Relaxed point defects in Mg2BeZnTe4 (I-4)

Each is one defect in a periodic cell, named by the atoms that it adds and removes. Nearby atoms may have rearranged, and its site needn't be the most stable one. Unless it was free, the lattice is the bulk crystal's, which may come from another functional.

Zn in place of one Te atom (Be6Mg12Te23Zn7, charge -3, atomic moments summing to 0.4 μB), loosely relaxed in r2SCAN:
48
Lattice="3.1128 -9.3383 -6.07 3.1128 9.3383 -6.07 9.3383 -3.1128 6.07" pbc="T T T"
Mg 6.292 0.266 -11.774
Mg 6.244 -3.048 -9.171
Zn 8.67 0.677 -8.988
Te 4.782 -4.773 -7.586
Te 4.758 1.319 -7.498
Te 7.659 -1.412 -7.444
Be 6.294 -6.128 -6.125
Mg 9.391 -3.075 -6.054
Mg 3.122 -3.172 -6
Be 6.174 -0.082 -6.024
Zn 5.156 -7.617 -5.018
Te 13.763 -4.767 -4.668
Te 7.654 1.436 -4.682
Te 4.865 4.744 -4.669
Te 7.667 -4.689 -4.609
Te 11.159 -1.488 -4.58
Te 4.793 -1.468 -4.511
Mg 3.441 -6.736 -3.307
Zn 6.291 3.092 -3.123
Mg 9.275 -6.281 -2.995
Zn 6.2 -3.176 -2.997
Zn 12.468 -3.188 -2.987
Mg 9.343 -0.042 -3.042
Mg 3.043 0.038 -2.895
Te 10.818 -10.748 -1.48
Te 4.52 -4.569 -1.521
Te 10.798 1.727 -1.462
Te 4.658 1.833 -1.512
Te 7.881 4.512 -1.506
Te 7.951 -8.065 -1.39
Te 10.794 -4.528 -1.401
Te 1.529 -1.702 -1.382
Te 7.83 -1.739 -1.42
Mg 6.26 -6.267 -0.152
Be 3.135 -3.094 -0.068
Be 9.468 -9.319 0.035
Be 9.312 -3.13 0.022
Mg 6.09 -0.021 0.046
Mg 12.461 -0.026 -0.024
Be 9.291 3.1 -0.026
Te 7.948 -4.623 1.43
Te 7.92 1.622 1.434
Te 4.341 -1.604 1.46
Te 10.693 -1.629 1.463
Te 10.828 -7.96 1.575
Mg 6.18 -3.029 2.92
Zn 9.417 -6.246 3.014
Zn 9.318 0.02 3.079

Be in place of one Te atom (Be7Mg12Te23Zn6, charge +2), loosely relaxed in r2SCAN:
48
Lattice="3.1128 -9.3383 -6.07 3.1128 9.3383 -6.07 9.3383 -3.1128 6.07" pbc="T T T"
Mg 6.207 -3.134 -9.139
Zn 9.634 -0.475 -8.743
Te 4.826 1.319 -7.543
Te 4.625 -5.002 -7.401
Te 7.662 -1.488 -7.432
Be 6.566 -5.939 -6.346
Be 12.429 0.016 -6.063
Mg 3.196 3.083 -6.114
Mg 9.272 3.121 -6.067
Be 6.184 6.159 -6.078
Mg 9.388 -3.183 -5.967
Be 6.224 -0.006 -6.02
Be 3.015 -6.383 -5.865
Mg 3.264 -9.056 -5.67
Te 13.869 -4.722 -4.617
Te 4.855 -1.478 -4.587
Te 11.137 -1.488 -4.608
Te 7.618 1.438 -4.595
Te 4.864 4.707 -4.573
Te 7.564 -4.798 -4.537
Mg 3.297 -6.592 -3.265
Mg 9.381 6.117 -3.064
Mg 9.379 -6.295 -3.047
Zn 6.142 -3.131 -2.976
Zn 12.496 -3.137 -3.018
Mg 3.088 -0.013 -3.023
Mg 9.367 -0.036 -3.025
Zn 6.298 3.093 -3.03
Zn 12.414 3.309 -2.816
Te 10.852 -10.674 -1.463
Te 4.485 -4.592 -1.542
Te 10.8 -4.493 -1.495
Te 7.846 -1.783 -1.458
Te 4.617 1.72 -1.456
Te 7.843 -7.971 -1.439
Te 10.86 1.72 -1.444
Te 7.897 4.47 -1.428
Te 1.635 -1.602 -1.268
Mg 12.408 -6.121 0.043
Be 9.345 -3.131 -0.043
Mg 6.287 0.005 0.007
Be 9.424 3.129 -0.025
Te 8.028 -4.642 1.416
Te 4.523 -1.687 1.419
Te 10.75 -1.679 1.383
Te 8.029 1.662 1.412
Te 10.779 -7.918 1.462
Zn 9.339 -0.072 2.852

Be in place of one Te atom (Be7Mg12Te23Zn6, charge +4), loosely relaxed in r2SCAN:
48
Lattice="3.1128 -9.3383 -6.07 3.1128 9.3383 -6.07 9.3383 -3.1128 6.07" pbc="T T T"
Mg 6.125 -3.167 -9.169
Zn 9.512 -0.373 -8.692
Mg 5.798 3.368 -8.742
Te 4.615 -4.868 -7.507
Te 7.522 -1.426 -7.504
Te 4.634 1.292 -7.477
Be 6.466 -5.885 -6.486
Be 6.119 6.189 -6.06
Be 9.274 -6.27 -5.966
Mg 9.255 -3.007 -6.013
Be 6.149 0.007 -6.036
Be 12.349 -0.015 -5.964
Mg 9.268 3.09 -5.986
Te 7.607 -4.886 -4.658
Te 4.76 4.727 -4.667
Te 4.821 -1.507 -4.619
Te 11.008 -1.477 -4.559
Te 7.548 1.413 -4.628
Te 13.606 -4.829 -4.524
Zn 6.206 3.119 -3.239
Mg 2.999 -0.074 -3.12
Mg 9.212 6.274 -3.096
Zn 12.299 -3.118 -2.982
Mg 9.287 0.015 -2.998
Zn 12.371 3.116 -3.017
Mg 9.317 -6.309 -2.87
Zn 6.032 -2.926 -2.84
Te 4.603 1.748 -1.492
Te 10.656 -10.734 -1.385
Te 7.786 -7.989 -1.35
Te 4.561 -4.495 -1.386
Te 10.713 -4.499 -1.382
Te 1.607 -1.753 -1.448
Te 7.85 -1.778 -1.429
Te 10.74 1.762 -1.429
Te 7.692 4.436 -1.414
Mg 11.965 5.789 -0.32
Mg 6.157 -0.148 0.009
Mg 12.324 -0.029 0.001
Be 9.268 3.072 -0.001
Mg 12.356 -6.214 0.064
Be 9.221 -3.182 0.061
Te 4.304 -1.612 1.444
Te 7.785 1.638 1.382
Te 10.611 -7.855 1.461
Te 7.86 -4.596 1.522
Te 10.597 -1.662 1.454
Zn 9.368 -0.28 3.228

Be in place of one Te atom (Be7Mg12Te23Zn6, charge -2), loosely relaxed in r2SCAN:
48
Lattice="3.1128 -9.3383 -6.07 3.1128 9.3383 -6.07 9.3383 -3.1128 6.07" pbc="T T T"
Mg 6.509 2.42 -9.416
Mg 6.226 -3.053 -9.131
Te 4.776 -4.839 -7.568
Te 7.709 -1.358 -7.494
Te 4.748 1.303 -7.5
Be 6.191 -6.367 -6.094
Mg 3.107 -3.194 -6.044
Mg 9.326 -3.097 -6.046
Be 6.193 -0.086 -6.047
Mg 3.129 -8.938 -5.798
Be 5.223 -7.762 -4.861
Te 7.591 -4.765 -4.651
Te 13.804 -4.727 -4.677
Te 7.621 1.444 -4.661
Te 4.852 4.769 -4.672
Te 4.811 -1.511 -4.572
Te 11.116 -1.493 -4.588
Zn 6.262 3.116 -3.121
Mg 9.273 -6.248 -3.027
Zn 6.189 -3.211 -3.028
Zn 12.452 -3.186 -3.006
Mg 3.068 0.009 -3.005
Mg 9.325 -0.032 -3.039
Zn 5.857 -8.689 -2.943
Te 4.5 -4.63 -1.57
Te 4.632 1.786 -1.553
Te 10.758 -10.667 -1.509
Te 10.792 1.747 -1.47
Te 7.855 4.531 -1.508
Te 10.788 -4.526 -1.412
Te 7.813 -1.765 -1.448
Te 1.54 -1.645 -1.381
Te 7.932 -7.951 -1.314
Be 3.096 -3.098 -0.097
Mg 6.228 -6.185 -0.029
Be 9.308 -3.117 0.004
Mg 6.128 0 -0.013
Mg 12.46 -0.001 -0.041
Be 9.308 3.148 -0.036
Be 9.416 -9.303 0.071
Te 10.684 -1.611 1.433
Te 4.292 -1.518 1.418
Te 7.924 1.658 1.401
Te 7.949 -4.564 1.482
Te 10.847 -7.982 1.59
Mg 6.116 -2.982 2.942
Zn 9.408 -6.228 3.048
Zn 9.312 0.055 3.033

Be in place of one Te atom (Be7Mg12Te23Zn6, charge -4), loosely relaxed in r2SCAN:
48
Lattice="3.1128 -9.3383 -6.07 3.1128 9.3383 -6.07 9.3383 -3.1128 6.07" pbc="T T T"
Zn 8.611 0.385 -9.342
Mg 6.232 -3.079 -9.164
Te 4.702 -4.738 -7.559
Te 4.826 1.394 -7.565
Te 7.654 -1.403 -7.482
Mg 9.375 -3.075 -6.065
Be 6.175 -0.036 -6.06
Mg 3.149 3.068 -6.106
Be 5.985 -6.13 -5.908
Mg 3.403 -9.029 -5.69
Be 5.236 -7.725 -4.934
Te 13.826 -4.738 -4.678
Te 7.67 1.432 -4.683
Te 7.609 -4.638 -4.598
Te 11.149 -1.476 -4.597
Te 4.865 4.712 -4.641
Te 4.774 -1.407 -4.521
Mg 3.663 -6.616 -3.55
Mg 9.214 -6.252 -2.996
Zn 6.192 -3.109 -2.972
Zn 12.53 -3.139 -3.008
Mg 9.342 -0.039 -3.041
Zn 6.234 2.994 -3.043
Mg 3.03 0.072 -2.836
Te 7.898 -8.094 -1.454
Te 4.546 -4.583 -1.528
Te 7.884 4.494 -1.478
Te 10.845 -10.772 -1.444
Te 10.785 -4.464 -1.446
Te 1.57 -1.765 -1.388
Te 7.806 -1.675 -1.379
Te 10.796 1.72 -1.449
Te 4.535 1.881 -1.379
Mg 6.285 -6.284 -0.152
Be 9.44 -9.297 -0.009
Be 3.163 -3.159 -0.046
Be 9.315 -3.092 0.021
Be 9.307 3.123 0.004
Mg 12.405 -6.211 0.066
Mg 6.002 0.022 0.106
Te 8.006 -4.65 1.416
Te 7.893 1.657 1.446
Te 10.814 -7.954 1.53
Te 4.436 -1.756 1.491
Te 10.686 -1.602 1.482
Zn 9.443 -6.288 3.02
Mg 6.268 -3.114 2.972
Zn 9.262 0.044 3.089

Be in place of one Te atom (Be7Mg12Te23Zn6, charge +3, atomic moments summing to 0.3 μB), relaxed in r2SCAN:
48
Lattice="3.1128 -9.3383 -6.07 3.1128 9.3383 -6.07 9.3383 -3.1128 6.07" pbc="T T T"
Mg 6.251 -3.142 -9.139
Mg 6.206 3.061 -9.108
Zn 9.648 -0.524 -8.685
Te 4.83 1.286 -7.553
Te 4.641 -5.036 -7.382
Te 7.666 -1.514 -7.406
Be 6.63 -5.928 -6.353
Mg 3.137 -2.962 -6.06
Be 12.402 -0.015 -6.062
Mg 3.214 3.071 -6.104
Mg 9.305 3.092 -6.063
Mg 9.396 -3.209 -5.957
Mg 15.494 -3.081 -5.952
Be 6.26 -0.006 -6.015
Be 6.203 6.165 -6.029
Te 13.826 -4.787 -4.571
Te 4.892 -1.467 -4.578
Te 11.135 -1.497 -4.608
Te 7.636 1.442 -4.602
Te 4.883 4.696 -4.572
Te 7.576 -4.809 -4.516
Mg 9.316 6.07 -3.115
Mg 9.396 -6.303 -3.039
Zn 6.204 -3.095 -2.977
Zn 12.464 -3.136 -3.021
Mg 3.13 0.006 -3.027
Mg 9.377 -0.027 -3.029
Zn 6.317 3.085 -3.037
Zn 12.323 3.385 -2.766
Te 10.839 -10.688 -1.491
Te 4.555 -4.516 -1.473
Te 10.803 -4.492 -1.487
Te 4.65 1.719 -1.452
Te 7.864 -7.992 -1.439
Te 7.882 -1.768 -1.447
Te 10.872 1.706 -1.43
Te 7.906 4.445 -1.415
Te 1.674 -1.633 -1.308
Be 9.362 -3.125 -0.038
Mg 6.301 -0.008 0.011
Be 9.407 3.085 -0.015
Be 12.2 -9.338 0.067
Te 10.755 -7.871 1.399
Te 8.026 -4.629 1.406
Te 4.513 -1.663 1.432
Te 10.781 -1.695 1.38
Te 8.032 1.633 1.43
Zn 9.392 -0.076 2.825

Be in place of one Te atom (Be7Mg12Te23Zn6, charge +1, atomic moments summing to 0.5 μB), relaxed in r2SCAN:
48
Lattice="3.1128 -9.3383 -6.07 3.1128 9.3383 -6.07 9.3383 -3.1128 6.07" pbc="T T T"
Zn 8.87 0.177 -9.286
Mg 6.21 -3.144 -9.072
Te 4.864 1.324 -7.559
Te 4.631 -5.033 -7.351
Te 7.676 -1.478 -7.442
Be 6.617 -5.928 -6.334
Mg 3.237 3.079 -6.123
Be 6.243 6.178 -6.078
Mg 9.407 -3.138 -6.035
Mg 3.059 -3.047 -5.961
Be 6.22 -0.07 -6.045
Mg 3.533 -9.094 -5.468
Te 13.918 -4.725 -4.606
Te 11.143 -1.505 -4.6
Te 7.629 1.425 -4.625
Te 4.871 4.719 -4.577
Te 7.627 -4.773 -4.543
Te 4.857 -1.492 -4.549
Mg 3.629 -6.835 -3.26
Zn 6.33 3.097 -3.072
Mg 9.27 6.192 -3.099
Mg 9.355 -6.322 -2.973
Zn 6.182 -3.147 -2.953
Zn 12.524 -3.144 -3.009
Mg 3.104 -0.003 -2.999
Mg 9.363 -0.041 -3.039
Zn 12.354 3.335 -2.806
Te 7.768 -8.068 -1.542
Te 4.53 -4.632 -1.546
Te 10.826 -4.503 -1.461
Te 4.661 1.731 -1.456
Te 10.881 -10.761 -1.424
Te 7.863 -1.766 -1.429
Te 10.858 1.7 -1.431
Te 7.919 4.456 -1.431
Te 1.646 -1.632 -1.291
Be 9.294 -9.34 -0.044
Mg 6.243 -6.273 -0.043
Be 9.364 -3.129 -0.02
Be 9.439 3.124 0.003
Mg 6.244 -0.039 0.075
Be 12.244 -9.499 0.205
Te 7.99 -4.601 1.433
Te 10.774 -1.663 1.396
Te 8.027 1.656 1.448
Te 10.781 -7.994 1.494
Te 4.387 -1.599 1.476
Zn 9.316 -0.102 2.895

Be in place of one Te atom (Be7Mg12Te23Zn6, charge -1, atomic moments summing to 0.4 μB), loosely relaxed in r2SCAN:
48
Lattice="3.1128 -9.3383 -6.07 3.1128 9.3383 -6.07 9.3383 -3.1128 6.07" pbc="T T T"
Mg 6.221 -3.055 -9.147
Zn 8.898 0.491 -8.909
Te 4.734 -4.832 -7.603
Te 4.784 1.316 -7.535
Te 7.68 -1.405 -7.441
Be 6.067 -6.362 -6.181
Mg 3.145 3.116 -6.124
Mg 3.244 -9.013 -5.981
Mg 9.305 -3.16 -6.009
Be 6.18 -0.07 -6.034
Be 12.5 0.009 -6.004
Be 5.317 -7.818 -4.771
Te 7.499 -4.838 -4.654
Te 13.862 -4.667 -4.693
Te 4.857 4.776 -4.657
Te 4.798 -1.519 -4.6
Te 11.087 -1.504 -4.59
Te 7.589 1.453 -4.629
Mg 3.497 -6.725 -3.185
Mg 3.071 0.005 -3.056
Zn 6.24 3.132 -3.081
Mg 9.265 -6.263 -3.04
Zn 6.193 -3.18 -3.041
Zn 12.454 -3.171 -3.017
Mg 9.321 -0.023 -3.032
Te 10.79 -10.654 -1.499
Te 4.543 -4.566 -1.494
Te 7.81 -1.763 -1.455
Te 10.803 1.746 -1.47
Te 4.579 1.775 -1.543
Te 7.858 4.534 -1.496
Te 10.778 -4.526 -1.445
Te 1.581 -1.679 -1.43
Te 7.895 -7.969 -1.335
Mg 12.418 -6.297 0.006
Mg 6.236 -6.198 0.024
Be 3.093 -3.065 -0.043
Be 9.311 -3.12 -0.014
Mg 6.147 0.02 -0.03
Be 9.353 3.177 -0.044
Te 10.691 -1.61 1.4
Te 7.943 1.686 1.379
Te 7.963 -4.557 1.492
Te 4.276 -1.438 1.454
Te 10.857 -8.011 1.569
Zn 9.394 -6.26 3.034
Mg 6.119 -2.974 2.964
Zn 9.307 0.054 2.976

Be in place of one Te atom (Be7Mg12Te23Zn6, charge -3, atomic moments summing to 0.4 μB), loosely relaxed in r2SCAN:
48
Lattice="3.1128 -9.3383 -6.07 3.1128 9.3383 -6.07 9.3383 -3.1128 6.07" pbc="T T T"
Zn 8.741 0.432 -9.234
Mg 6.229 -3.074 -9.15
Te 4.855 1.384 -7.593
Te 4.726 -4.755 -7.548
Te 7.68 -1.406 -7.47
Be 6.191 -0.04 -6.067
Mg 3.162 3.06 -6.133
Mg 9.377 -3.084 -6.048
Be 6.012 -6.144 -5.892
Mg 3.275 -9.042 -5.741
Be 5.206 -7.78 -4.941
Te 13.808 -4.745 -4.675
Te 7.615 -4.658 -4.593
Te 11.145 -1.472 -4.592
Te 7.621 1.454 -4.645
Te 4.851 4.712 -4.645
Te 4.801 -1.427 -4.537
Mg 3.631 -6.65 -3.543
Mg 9.248 -6.245 -2.994
Zn 6.205 -3.119 -2.977
Zn 12.52 -3.138 -3.006
Mg 9.334 -0.031 -3.041
Zn 6.196 3.038 -3.027
Mg 3.056 0.043 -2.891
Te 10.807 -10.748 -1.481
Te 4.553 -4.6 -1.548
Te 10.807 1.719 -1.457
Te 7.862 4.479 -1.479
Te 7.9 -8.048 -1.418
Te 10.79 -4.462 -1.439
Te 1.568 -1.745 -1.388
Te 7.813 -1.689 -1.387
Te 4.525 1.844 -1.375
Mg 6.271 -6.259 -0.087
Be 3.139 -3.161 -0.065
Be 9.43 -9.3 0
Mg 12.422 -6.205 0.043
Be 9.321 -3.092 0.023
Be 9.311 3.109 -0.003
Mg 6.059 0.01 0.081
Te 7.995 -4.624 1.445
Te 10.838 -7.949 1.519
Te 4.374 -1.686 1.465
Te 10.709 -1.608 1.468
Te 7.914 1.646 1.45
Zn 9.437 -6.276 3.025
Mg 6.199 -3.089 2.96
Zn 9.302 0.034 3.084

One interstitial Be atom (Be17Mg32Te64Zn16, charge +2), relaxed in r2SCAN:
129
Lattice="0 -12.4511 -12.1401 -12.4511 0 -12.1401 12.4511 0 -12.1401" pbc="T T T"
Te -1.434 -11.045 -31.755
Be 0.007 -12.449 -30.297
Be 6.214 -12.445 -30.342
Te -4.863 -10.966 -28.883
Te 1.374 -10.966 -28.883
Te -1.347 -7.687 -28.887
Mg -3.117 -12.441 -27.294
Mg 3.115 -12.441 -27.288
Mg 9.31 -12.432 -27.315
Zn -0.01 -9.354 -27.31
Te -7.868 -10.686 -25.706
Te -1.645 -10.692 -25.716
Te 4.601 -10.692 -25.712
Te -4.591 -7.964 -25.701
Te 1.668 -7.996 -25.75
Te -1.564 -4.44 -25.705
Mg -6.222 -12.446 -24.276
Be -3.126 -9.353 -24.263
Be 3.108 -9.358 -24.268
Mg -0.006 -6.377 -24.286
Be -0.007 -3.103 -24.193
Te 1.619 -4.512 -22.898
Te -1.641 -1.693 -22.893
Te -10.692 -10.783 -22.804
Te -4.489 -10.816 -22.818
Te 1.744 -10.81 -22.826
Te 7.97 -10.816 -22.837
Te -7.965 -7.853 -22.82
Te -1.776 -7.874 -22.799
Te 4.474 -7.84 -22.84
Te -4.473 -4.582 -22.818
Zn -9.331 -12.431 -21.234
Zn 3.108 -12.437 -21.24
Mg -0.017 -9.368 -21.248
Mg -6.226 -9.333 -21.237
Mg 6.223 -9.327 -21.227
Zn -9.331 -6.221 -21.243
Zn -3.135 -6.226 -21.223
Mg -0.007 -3.106 -21.068
Zn 9.209 -12.248 -21.042
Zn 3.257 -6.444 -21.011
Te -7.701 -11.076 -19.655
Te -1.492 -11.084 -19.655
Te 7.695 -7.573 -19.651
Te -7.688 -4.857 -19.661
Te 4.745 -11.073 -19.649
Te -10.97 -7.577 -19.65
Te -4.764 -7.583 -19.65
Te 1.417 -7.616 -19.617
Te -1.507 -4.873 -19.618
Te 4.754 -4.825 -19.626
Te -4.763 -1.379 -19.625
Te 1.493 -1.334 -19.622
Be -0.009 -12.442 -18.226
Be 6.206 -12.426 -18.18
Mg -9.339 -9.331 -18.206
Mg -3.122 -9.331 -18.21
Mg 3.108 -9.347 -18.174
Mg 9.323 -9.309 -18.181
Be -6.229 -6.217 -18.197
Be -0.022 -6.209 -18.154
Be 6.232 -6.226 -18.178
Mg -3.116 -3.11 -18.151
Mg 3.099 -3.096 -18.155
Te -4.87 -10.967 -16.763
Te -7.587 -7.701 -16.757
Te -11.048 -4.765 -16.793
Te 1.329 -10.971 -16.744
Te -1.386 -7.696 -16.742
Te 4.85 -7.688 -16.743
Te -4.878 -4.744 -16.736
Te 1.355 -4.742 -16.735
Te 7.6 -4.733 -16.736
Te -7.613 -1.474 -16.739
Te -1.367 -1.464 -16.734
Te 4.863 -1.463 -16.738
Mg 3.139 -12.366 -15.208
Zn -6.219 -9.331 -15.172
Zn 0.001 -9.3 -15.162
Zn 6.225 -9.321 -15.17
Mg 9.3 -6.287 -15.207
Mg -9.319 -6.232 -15.176
Mg -3.124 -6.212 -15.152
Mg 3.107 -6.21 -15.151
Zn -6.22 -3.093 -15.16
Zn 6.206 -3.108 -15.163
Zn -0.002 -3.099 -15.147
Te -1.68 -10.659 -13.611
Te -4.605 -7.96 -13.571
Te 1.635 -7.959 -13.573
Te -7.882 -4.463 -13.588
Te -1.646 -4.465 -13.58
Te 4.582 -4.461 -13.574
Te -10.9 -1.763 -13.565
Te -4.591 -1.74 -13.577
Te 1.642 -1.74 -13.577
Te 7.867 -1.741 -13.584
Mg -0.012 -12.284 -12.147
Be -3.118 -9.3 -12.124
Be 3.113 -9.307 -12.126
Mg -6.216 -6.187 -12.138
Mg -0.005 -6.202 -12.132
Mg 6.21 -6.209 -12.132
Be -9.291 -3.095 -12.141
Be -3.111 -3.101 -12.13
Be 3.103 -3.105 -12.122
Be 9.275 -3.116 -12.139
Mg -0.005 0 -12.139
Mg 6.204 -0.016 -12.131
Te -1.754 -7.847 -10.681
Te -4.477 -4.575 -10.68
Te 1.75 -4.585 -10.678
Te -7.992 -1.628 -10.686
Te -1.749 -1.631 -10.684
Te 4.469 -1.631 -10.673
Mg 0.004 -9.292 -9.1
Zn -3.114 -6.21 -9.1
Mg -6.226 -3.102 -9.118
Mg 0.002 -3.103 -9.11
Mg 6.213 -3.107 -9.109
Zn -3.119 -0.009 -9.105
Te -1.472 -4.851 -7.522
Te -4.777 -1.356 -7.524
Te 1.467 -1.349 -7.521
Be -0.005 -6.219 -6.087
Mg -3.137 -3.115 -6.109
Mg 3.124 -3.094 -6.11
Te -1.412 -1.45 -4.65
Zn 0.004 -3.104 -3.226

Te in place of one Zn atom (Be16Mg32Te65Zn15, charge +2), relaxed in r2SCAN:
128
Lattice="0 -12.4511 -12.1401 -12.4511 0 -12.1401 12.4511 0 -12.1401" pbc="T T T"
Te -1.466 -11.099 -31.837
Te 1.532 -11.117 -29.101
Te -1.532 -7.559 -29.105
Te -4.88 -10.972 -28.891
Mg 9.345 -12.447 -27.3
Te 0.002 -9.341 -27.324
Te -7.87 -10.696 -25.733
Te 4.595 -10.696 -25.721
Te -4.589 -7.985 -25.719
Te -1.634 -4.458 -25.732
Te -1.801 -10.89 -25.528
Te 1.809 -7.794 -25.524
Mg -6.245 -12.447 -24.297
Be 9.339 -9.343 -24.279
Be 3.193 -9.403 -24.185
Be -3.19 -9.284 -24.185
Mg -0.081 -6.127 -24.16
Te -10.696 -10.817 -22.84
Te -4.494 -10.835 -22.802
Te 1.762 -10.815 -22.791
Te 7.968 -10.813 -22.833
Te -7.964 -7.865 -22.833
Te -1.755 -7.871 -22.793
Te 4.498 -7.847 -22.803
Te -4.477 -4.586 -22.826
Te 1.771 -4.573 -22.799
Te -1.742 -1.635 -22.833
Zn -9.325 -12.445 -21.278
Mg 6.229 -9.371 -21.232
Mg -6.221 -9.304 -21.234
Mg 0.004 -9.341 -21.201
Zn -3.128 -6.2 -21.224
Zn 3.115 -6.225 -21.208
Mg -6.223 -3.113 -21.24
Mg -0.019 -3.115 -21.244
Te -7.675 -11.104 -19.679
Te -10.979 -7.577 -19.694
Te 7.681 -7.568 -19.682
Te -7.693 -4.861 -19.654
Te -1.468 -4.859 -19.654
Te 4.761 -4.859 -19.653
Te -4.753 -1.363 -19.659
Te 1.496 -1.372 -19.678
Te -1.469 -11.09 -19.639
Te 4.75 -11.092 -19.646
Te -4.745 -7.582 -19.646
Te 1.477 -7.588 -19.645
Mg 9.232 -9.431 -18.337
Mg -9.229 -9.243 -18.331
Be -0.067 -0.08 -18.296
Be -6.206 -12.447 -18.2
Mg -3.104 -9.33 -18.2
Mg 3.105 -9.348 -18.199
Be -6.211 -6.212 -18.204
Be 0 -6.226 -18.2
Be 6.212 -6.23 -18.2
Mg -3.128 -3.125 -18.228
Mg 3.116 -3.133 -18.2
Be -6.235 -0.013 -18.209
Te -4.851 -10.976 -16.756
Te 1.359 -10.975 -16.751
Te -1.36 -7.697 -16.756
Te 4.856 -7.703 -16.76
Te 1.369 -4.754 -16.755
Te -11.088 -4.747 -16.761
Te -4.857 -4.746 -16.75
Te 7.575 -4.741 -16.766
Te -7.595 -1.472 -16.752
Te -1.357 -1.484 -16.767
Te 4.878 -1.486 -16.771
Te -7.566 -7.703 -16.747
Mg 3.107 -12.444 -15.176
Zn -6.191 -9.345 -15.169
Zn -0.007 -9.337 -15.174
Zn 6.198 -9.327 -15.169
Mg -3.105 -6.227 -15.179
Mg 3.111 -6.234 -15.166
Mg -9.257 -6.137 -15.232
Zn -6.23 -3.107 -15.185
Zn -0.005 -3.144 -15.178
Zn 6.223 -3.112 -15.152
Mg -3.187 -0.09 -15.243
Mg 9.257 -6.156 -15.103
Mg 3.2 -0.073 -15.102
Te -1.64 -10.696 -13.587
Te -4.576 -7.976 -13.591
Te 1.64 -7.981 -13.593
Te -7.847 -4.458 -13.569
Te -1.639 -4.478 -13.588
Te 4.583 -4.48 -13.589
Te -4.598 -1.763 -13.573
Te 1.639 -1.773 -13.594
Te 7.869 -1.751 -13.588
Te -10.807 -1.749 -13.587
Mg -0.003 -12.446 -12.151
Mg -6.201 -6.227 -12.15
Mg 0.008 -6.232 -12.153
Be 3.112 -9.333 -12.142
Mg 6.218 -6.21 -12.127
Be -9.339 -3.101 -12.135
Be -3.108 -3.124 -12.139
Be 3.123 -3.125 -12.127
Be 9.332 -3.105 -12.127
Mg 6.236 -0.019 -12.125
Mg 0.086 -0.101 -12.026
Te -1.745 -7.864 -10.7
Te -4.475 -4.586 -10.69
Te 1.75 -4.595 -10.693
Te -1.762 -1.657 -10.662
Te -7.965 -1.64 -10.694
Te 4.478 -1.641 -10.684
Mg 0.006 -9.339 -9.143
Zn -3.109 -6.234 -9.136
Zn 3.147 -6.206 -9.124
Mg -6.221 -3.111 -9.102
Mg 0.031 -3.112 -9.105
Zn -3.094 -0.002 -9.07
Zn 3.132 -0.032 -9.071
Zn 9.313 -0.019 -9.129
Te -1.489 -4.85 -7.535
Te -4.751 -1.363 -7.514
Te 1.47 -1.37 -7.505
Be 0.065 -6.148 -6.153
Mg -3.115 -3.092 -6.054
Mg 3.13 -3.103 -6.081
Be 0.004 -0.002 -6.052
Te -1.364 -1.474 -4.609
Zn 0.011 -3.089 -3.036
